Relaxed structures from a DFT study of Rh(cyclo[CCHCHCHCH]) adsorbed on Si-terminated MnP-type RhSi(011) (axes b < a < c)

They can include metastable forms and reference structures, such as a clean host or a free molecule. Learned potentials proposed many of the starting structures, and made any amorphous part.

A slab (C5H4Rh49Si48), relaxed in rev-vdW-DF2 with the first 48 atoms held:
106
Lattice="13.2151 0 0 -5.5688 11.9845 0 0 0 25" pbc="T T F"
Si 12.645 1.027 6
Si 5.431 1.414 6
Si 7.949 4.023 6
Si 0.735 4.41 6
Si 3.253 7.019 6
Si 9.255 7.406 6
Si -1.443 10.016 6
Si 4.559 10.403 6
Rh 10.353 0.718 6.726
Rh 1.421 2.201 6.726
Rh 5.657 3.714 6.726
Rh 9.94 5.197 6.726
Rh 0.961 6.71 6.726
Rh 5.244 8.194 6.726
Rh -3.735 9.707 6.726
Rh 0.548 11.19 6.726
Rh 3.475 0.243 6.992
Rh 7.711 1.756 6.992
Rh -1.221 3.239 6.992
Rh 3.015 4.752 6.992
Rh 7.298 6.235 6.992
Rh -1.681 7.748 6.992
Rh 2.602 9.231 6.992
Rh 6.838 10.744 6.992
Si 3.701 2.543 7.718
Si 9.702 2.93 7.718
Si -0.995 5.539 7.718
Si 5.006 5.926 7.718
Si 7.524 8.535 7.718
Si 0.31 8.922 7.718
Si 2.828 11.531 7.718
Si -4.386 11.918 7.718
Si 0.161 2.173 8.795
Si 6.162 2.559 8.795
Si 8.68 5.169 8.795
Si 1.466 5.556 8.795
Si 3.984 8.165 8.795
Si -3.23 8.552 8.795
Si -0.712 11.161 8.795
Si 5.289 11.548 8.795
Rh 6.848 0.35 9.521
Rh 11.084 1.863 9.521
Rh 2.152 3.346 9.521
Rh 6.388 4.859 9.521
Rh -2.544 6.343 9.521
Rh 1.692 7.856 9.521
Rh 5.975 9.339 9.521
Rh -3.004 10.852 9.521
Rh 4.228 1.392 9.735
Rh 8.44 2.925 9.735
Rh -0.474 4.39 9.738
Rh 8.047 7.387 9.727
Rh -0.95 8.916 9.733
Rh 3.351 10.368 9.713
Rh 3.761 5.932 9.756
Rh 7.571 11.904 9.755
Si 9.104 0.715 10.446
Si 1.943 1.079 10.479
Si 4.439 3.697 10.474
Si 10.445 4.08 10.478
Si -0.274 6.703 10.47
Si 5.782 7.071 10.498
Si 8.251 9.691 10.507
Si 1.045 10.091 10.51
Si 11.714 0.801 11.643
Si 2.27 6.755 11.632
Si 4.742 9.424 11.565
Si 5.653 0.423 11.721
Si 0.911 3.453 11.661
Si 7.006 3.772 11.673
Si 9.419 6.452 11.662
Si -2.374 9.786 11.683
Rh 3.01 4.555 12.245
Rh -1.692 7.569 12.246
Rh 2.437 9.113 12.209
Rh 3.321 0.158 12.273
Rh 7.707 1.536 12.26
Rh -1.392 3.155 12.259
Rh 7.12 6.169 12.289
Rh 6.798 10.56 12.276
Rh 4.156 11.631 12.411
Rh 0.719 1.163 12.49
Rh 5.021 2.626 12.494
Rh 9.228 4.16 12.498
Rh 0.309 5.632 12.498
Rh 4.468 7.144 12.457
Rh 8.818 8.615 12.516
Rh -0.126 10.167 12.55
Si 9.91 1.94 13.03
Si 2.716 2.334 13.04
Si -1.997 5.336 13.043
Si 0.523 7.945 13.039
Si -4.172 10.924 13.044
Si 5.232 4.945 13.052
Si 6.569 8.287 13.269
Si 1.915 11.297 13.374
Rh 4.712 9.432 14.053
C 2.886 10.66 14.916
H 2.073 8.572 15.217
H 10.052 0.232 15.278
C 2.878 9.282 15.382
C 4.139 11.195 15.413
C 4.048 9.012 16.158
C 4.839 10.201 16.168
H 4.269 8.082 16.674
H 5.778 10.351 16.693

A slab (C5H4Rh49Si48), relaxed in rev-vdW-DF2 with the first 48 atoms held:
106
Lattice="13.2151 0 0 -5.5688 11.9845 0 0 0 25" pbc="T T F"
Si 12.645 1.027 6
Si 5.431 1.414 6
Si 7.949 4.023 6
Si 0.735 4.41 6
Si 3.253 7.019 6
Si 9.255 7.406 6
Si -1.443 10.016 6
Si 4.559 10.403 6
Rh 10.353 0.718 6.726
Rh 1.421 2.201 6.726
Rh 5.657 3.714 6.726
Rh 9.94 5.197 6.726
Rh 0.961 6.71 6.726
Rh 5.244 8.194 6.726
Rh -3.735 9.707 6.726
Rh 0.548 11.19 6.726
Rh 3.475 0.243 6.992
Rh 7.711 1.756 6.992
Rh -1.221 3.239 6.992
Rh 3.015 4.752 6.992
Rh 7.298 6.235 6.992
Rh -1.681 7.748 6.992
Rh 2.602 9.231 6.992
Rh 6.838 10.744 6.992
Si 3.701 2.543 7.718
Si 9.702 2.93 7.718
Si -0.995 5.539 7.718
Si 5.006 5.926 7.718
Si 7.524 8.535 7.718
Si 0.31 8.922 7.718
Si 2.828 11.531 7.718
Si -4.386 11.918 7.718
Si 0.161 2.173 8.795
Si 6.162 2.559 8.795
Si 8.68 5.169 8.795
Si 1.466 5.556 8.795
Si 3.984 8.165 8.795
Si -3.23 8.552 8.795
Si -0.712 11.161 8.795
Si 5.289 11.548 8.795
Rh 6.848 0.35 9.521
Rh 11.084 1.863 9.521
Rh 2.152 3.346 9.521
Rh 6.388 4.859 9.521
Rh -2.544 6.343 9.521
Rh 1.692 7.856 9.521
Rh 5.975 9.339 9.521
Rh -3.004 10.852 9.521
Rh 4.224 1.393 9.74
Rh 8.448 2.926 9.743
Rh 3.746 5.919 9.731
Rh 8.053 7.385 9.737
Rh -0.951 8.94 9.69
Rh 7.578 11.922 9.739
Rh -0.458 4.388 9.754
Rh 3.342 10.377 9.758
Si -0.278 6.749 10.383
Si 9.117 0.709 10.485
Si 1.949 1.063 10.523
Si 4.436 3.701 10.484
Si 10.446 4.083 10.524
Si 5.757 7.073 10.48
Si 8.256 9.696 10.465
Si 1.057 10.049 10.532
Si 11.669 0.778 11.648
Si 0.908 3.358 11.575
Si 5.611 0.42 11.674
Si 7.027 3.783 11.684
Si 9.474 6.417 11.727
Si 2.284 6.831 11.652
Si 4.703 9.439 11.68
Si -2.373 9.794 11.657
Rh -1.688 7.561 12.102
Rh 2.994 4.587 12.188
Rh 6.826 10.543 12.231
Rh 3.308 0.172 12.306
Rh 7.707 1.568 12.266
Rh -1.401 3.131 12.294
Rh 0.298 5.576 12.313
Rh 7.139 6.147 12.26
Rh 2.415 9.114 12.344
Rh 0.648 1.123 12.508
Rh 5.006 2.609 12.49
Rh 4.536 7.152 12.499
Rh 8.845 8.62 12.477
Rh -0.168 10.111 12.541
Rh 4.13 11.619 12.501
Rh 9.256 4.177 12.553
Si 5.212 4.924 13.01
Si 6.536 8.324 13.028
Si 9.933 1.939 13.09
Si -4.16 10.918 13.052
Si 1.824 11.307 13.081
Si 2.796 2.277 13.307
Si -1.917 5.377 13.263
Si 0.451 7.84 13.29
Rh 1.047 3.522 13.957
C 0.322 6.32 14.43
C 1.333 5.451 15.025
H 2.394 5.703 15.016
C -1.028 5.822 14.991
H -1.668 6.597 15.446
C -0.675 4.721 15.906
C 0.7 4.565 15.983
H -1.406 4.156 16.484
H 1.22 3.913 16.685

A slab (C5H4Rh49Si48), relaxed in rev-vdW-DF2 with the first 48 atoms held:
106
Lattice="13.2151 0 0 -5.5688 11.9845 0 0 0 25" pbc="T T F"
Si 12.645 1.027 6
Si 5.431 1.414 6
Si 7.949 4.023 6
Si 0.735 4.41 6
Si 3.253 7.019 6
Si 9.255 7.406 6
Si -1.443 10.016 6
Si 4.559 10.403 6
Rh 10.353 0.718 6.726
Rh 1.421 2.201 6.726
Rh 5.657 3.714 6.726
Rh 9.94 5.197 6.726
Rh 0.961 6.71 6.726
Rh 5.244 8.194 6.726
Rh -3.735 9.707 6.726
Rh 0.548 11.19 6.726
Rh 3.475 0.243 6.992
Rh 7.711 1.756 6.992
Rh -1.221 3.239 6.992
Rh 3.015 4.752 6.992
Rh 7.298 6.235 6.992
Rh -1.681 7.748 6.992
Rh 2.602 9.231 6.992
Rh 6.838 10.744 6.992
Si 3.701 2.543 7.718
Si 9.702 2.93 7.718
Si -0.995 5.539 7.718
Si 5.006 5.926 7.718
Si 7.524 8.535 7.718
Si 0.31 8.922 7.718
Si 2.828 11.531 7.718
Si -4.386 11.918 7.718
Si 0.161 2.173 8.795
Si 6.162 2.559 8.795
Si 8.68 5.169 8.795
Si 1.466 5.556 8.795
Si 3.984 8.165 8.795
Si -3.23 8.552 8.795
Si -0.712 11.161 8.795
Si 5.289 11.548 8.795
Rh 6.848 0.35 9.521
Rh 11.084 1.863 9.521
Rh 2.152 3.346 9.521
Rh 6.388 4.859 9.521
Rh -2.544 6.343 9.521
Rh 1.692 7.856 9.521
Rh 5.975 9.339 9.521
Rh -3.004 10.852 9.521
Rh 4.223 1.391 9.735
Rh 8.445 2.92 9.739
Rh 3.744 5.921 9.723
Rh 8.043 7.386 9.732
Rh -0.949 8.93 9.716
Rh 3.342 10.374 9.748
Rh 7.581 11.931 9.749
Rh -0.457 4.394 9.768
Si -0.268 6.743 10.432
Si 9.122 0.704 10.482
Si 1.948 1.078 10.529
Si 4.435 3.697 10.47
Si 10.459 4.06 10.499
Si 5.753 7.076 10.468
Si 8.257 9.701 10.472
Si 1.059 10.049 10.532
Si 0.923 3.386 11.624
Si 9.415 6.46 11.647
Si 2.274 6.831 11.626
Si 5.608 0.404 11.672
Si 11.682 0.799 11.665
Si 7.001 3.768 11.664
Si 4.713 9.449 11.675
Si -2.371 9.782 11.67
Rh 2.999 4.597 12.15
Rh 7.122 6.143 12.243
Rh -1.682 7.552 12.194
Rh 6.827 10.557 12.24
Rh 3.308 0.159 12.293
Rh 7.695 1.559 12.258
Rh 2.432 9.121 12.332
Rh -1.383 3.153 12.361
Rh 0.293 5.6 12.401
Rh 0.669 1.155 12.523
Rh 4.989 2.594 12.476
Rh 9.225 4.156 12.5
Rh 4.532 7.153 12.479
Rh 8.832 8.629 12.491
Rh -0.156 10.095 12.548
Rh 4.131 11.626 12.502
Si 5.212 4.911 12.998
Si -2.016 5.369 12.997
Si 6.524 8.324 13.027
Si 9.922 1.941 13.07
Si -4.159 10.932 13.059
Si 1.828 11.301 13.079
Si 2.795 2.259 13.343
Si 0.539 7.836 13.342
Rh 1.23 3.672 14.08
C 0.739 6.342 14.547
H 2.967 5.984 14.686
C 1.972 5.631 14.945
C -0.287 5.648 15.3
H -1.339 5.947 15.326
C 1.688 4.672 15.972
C 0.269 4.636 16.123
H 2.418 4.158 16.593
H -0.289 4.017 16.822

A slab (C5H4Rh49Si48), relaxed in rev-vdW-DF2 with the first 48 atoms held:
106
Lattice="13.2151 0 0 -5.5688 11.9845 0 0 0 25" pbc="T T F"
Si 12.645 1.027 6
Si 5.431 1.414 6
Si 7.949 4.023 6
Si 0.735 4.41 6
Si 3.253 7.019 6
Si 9.255 7.406 6
Si -1.443 10.016 6
Si 4.559 10.403 6
Rh 10.353 0.718 6.726
Rh 1.421 2.201 6.726
Rh 5.657 3.714 6.726
Rh 9.94 5.197 6.726
Rh 0.961 6.71 6.726
Rh 5.244 8.194 6.726
Rh -3.735 9.707 6.726
Rh 0.548 11.19 6.726
Rh 3.475 0.243 6.992
Rh 7.711 1.756 6.992
Rh -1.221 3.239 6.992
Rh 3.015 4.752 6.992
Rh 7.298 6.235 6.992
Rh -1.681 7.748 6.992
Rh 2.602 9.231 6.992
Rh 6.838 10.744 6.992
Si 3.701 2.543 7.718
Si 9.702 2.93 7.718
Si -0.995 5.539 7.718
Si 5.006 5.926 7.718
Si 7.524 8.535 7.718
Si 0.31 8.922 7.718
Si 2.828 11.531 7.718
Si -4.386 11.918 7.718
Si 0.161 2.173 8.795
Si 6.162 2.559 8.795
Si 8.68 5.169 8.795
Si 1.466 5.556 8.795
Si 3.984 8.165 8.795
Si -3.23 8.552 8.795
Si -0.712 11.161 8.795
Si 5.289 11.548 8.795
Rh 6.848 0.35 9.521
Rh 11.084 1.863 9.521
Rh 2.152 3.346 9.521
Rh 6.388 4.859 9.521
Rh -2.544 6.343 9.521
Rh 1.692 7.856 9.521
Rh 5.975 9.339 9.521
Rh -3.004 10.852 9.521
Rh 4.222 1.397 9.749
Rh 8.441 2.917 9.736
Rh -0.474 4.392 9.73
Rh 3.745 5.914 9.736
Rh -0.955 8.902 9.74
Rh 3.348 10.386 9.732
Rh 7.571 11.912 9.729
Rh 8.06 7.413 9.757
Si 9.12 0.708 10.485
Si 1.94 1.074 10.501
Si 4.425 3.708 10.488
Si 10.45 4.077 10.478
Si -0.27 6.694 10.498
Si 5.751 7.082 10.473
Si 8.243 9.725 10.511
Si 1.049 10.076 10.49
Si 9.449 6.427 11.638
Si -2.384 9.788 11.568
Si 5.618 0.477 11.656
Si 11.698 0.79 11.651
Si 0.931 3.485 11.667
Si 7.015 3.792 11.663
Si 2.32 6.788 11.663
Si 4.75 9.458 11.662
Rh 3.333 0.144 12.271
Rh 7.713 1.584 12.277
Rh -1.374 3.174 12.253
Rh 3.016 4.578 12.282
Rh 7.135 6.161 12.252
Rh 2.443 9.164 12.256
Rh 6.851 10.562 12.287
Rh -1.703 7.579 12.35
Rh 0.695 1.178 12.484
Rh 5.021 2.651 12.508
Rh 9.243 4.168 12.506
Rh 0.319 5.657 12.528
Rh 4.545 7.171 12.496
Rh 8.873 8.572 12.461
Rh 4.145 11.631 12.505
Rh -0.132 10.175 12.576
Si 9.948 1.953 13.047
Si 2.709 2.32 13.042
Si 5.246 4.954 13.045
Si 6.552 8.343 13.046
Si -1.981 5.332 13.08
Si 0.562 7.958 13.057
Si 1.85 11.345 13.065
Si -4.431 11.101 13.513
Rh -2.438 9.786 13.979
C -3.816 10.732 15.276
H 3.402 0.303 15.435
H 8.621 8.62 15.569
C -2.489 11.262 15.599
C -3.773 9.326 15.671
C -2.468 9.013 16.148
C -1.676 10.207 16.101
H -0.638 10.296 16.415
H -2.133 8.038 16.494
